Relaxed crystal structures

PbLuCuS3 (Cmcm), relaxed in r2SCAN:
{"group": "Cmcm", "cell": {"a": 3.87, "b": 12.977, "c": 10.029}, "sites": [["Pb", "4c", 0, 0.2484, 0.25], ["Cu", "4c", 0, 0.5312, 0.25], ["Lu", "4a", 0, 0, 0], ["S", "4c", 0, 0.9256, 0.25], ["S", "8f", 0, 0.3647, 0.5638]]}

PbLuCuSe3 (Cmcm), relaxed in r2SCAN:
{"group": "Cmcm", "cell": {"a": 4.012, "b": 13.524, "c": 10.418}, "sites": [["Pb", "4c", 0, 0.2432, 0.25], ["Cu", "4c", 0, 0.5311, 0.25], ["Lu", "4a", 0, 0, 0], ["Se", "4c", 0, 0.922, 0.25], ["Se", "8f", 0, 0.362, 0.5622]]}

LuCuSnS3 (Cmcm), relaxed in r2SCAN:
{"group": "Cmcm", "cell": {"a": 3.838, "b": 12.796, "c": 10.008}, "sites": [["Sn", "4c", 0, 0.2457, 0.25], ["Cu", "4c", 0, 0.5296, 0.25], ["Lu", "4a", 0, 0, 0], ["S", "4c", 0, 0.9213, 0.25], ["S", "8f", 0, 0.3627, 0.5661]]}

PbLuCuSe2S (Cmcm), relaxed in r2SCAN:
{"group": "Cmcm", "cell": {"a": 3.979, "b": 13.423, "c": 10.082}, "sites": [["Pb", "4c", 0, 0.2578, 0.25], ["Cu", "4c", 0, 0.5256, 0.25], ["Lu", "4a", 0, 0, 0], ["S", "4c", 0, 0.9303, 0.25], ["Se", "8f", 0, 0.3597, 0.5613]]}

PbYCuSe2S (Cmcm), relaxed in r2SCAN:
{"group": "Cmcm", "cell": {"a": 4.019, "b": 13.429, "c": 10.286}, "sites": [["Pb", "4c", 0, 0.2564, 0.25], ["Cu", "4c", 0, 0.5255, 0.25], ["Y", "4a", 0, 0, 0], ["S", "4c", 0, 0.9294, 0.25], ["Se", "8f", 0, 0.3576, 0.5664]]}

PbYCuTe2Se (Cmcm), relaxed in r2SCAN:
{"group": "Cmcm", "cell": {"a": 4.243, "b": 14.416, "c": 10.687}, "sites": [["Pb", "4c", 0, 0.263, 0.25], ["Cu", "4c", 0, 0.5249, 0.25], ["Y", "4a", 0, 0, 0], ["Se", "4c", 0, 0.929, 0.25], ["Te", "8f", 0, 0.3545, 0.5657]]}

PbLuCuSe2S (Pnma), relaxed in r2SCAN:
{"group": "Pnma", "cell": {"a": 10.419, "b": 3.97, "c": 13.398}, "sites": [["Pb", "4c", 0.2796, 0.25, 0.5061], ["Cu", "4c", 0.2347, 0.25, 0.2209], ["Lu", "4c", 0.0269, 0.25, 0.7383], ["S", "4c", 0.4081, 0.25, 0.1172], ["Se", "4c", 0.0403, 0.25, 0.1173], ["Se", "4c", 0.2722, 0.25, 0.8317]]}

PbLuCuSe2S (Pnma), relaxed in r2SCAN:
{"group": "Pnma", "cell": {"a": 9.808, "b": 3.972, "c": 14.625}, "sites": [["Pb", "4c", -0.029, 0.25, 0.8382], ["Lu", "4c", 0.342, 0.25, 0.0458], ["Cu", "4c", 0.1349, 0.25, 0.3735], ["Se", "4c", 0.2215, 0.25, 0.2181], ["Se", "4c", 0.3315, 0.25, 0.4805], ["S", "4c", -0.0111, 0.25, 0.6075]]}
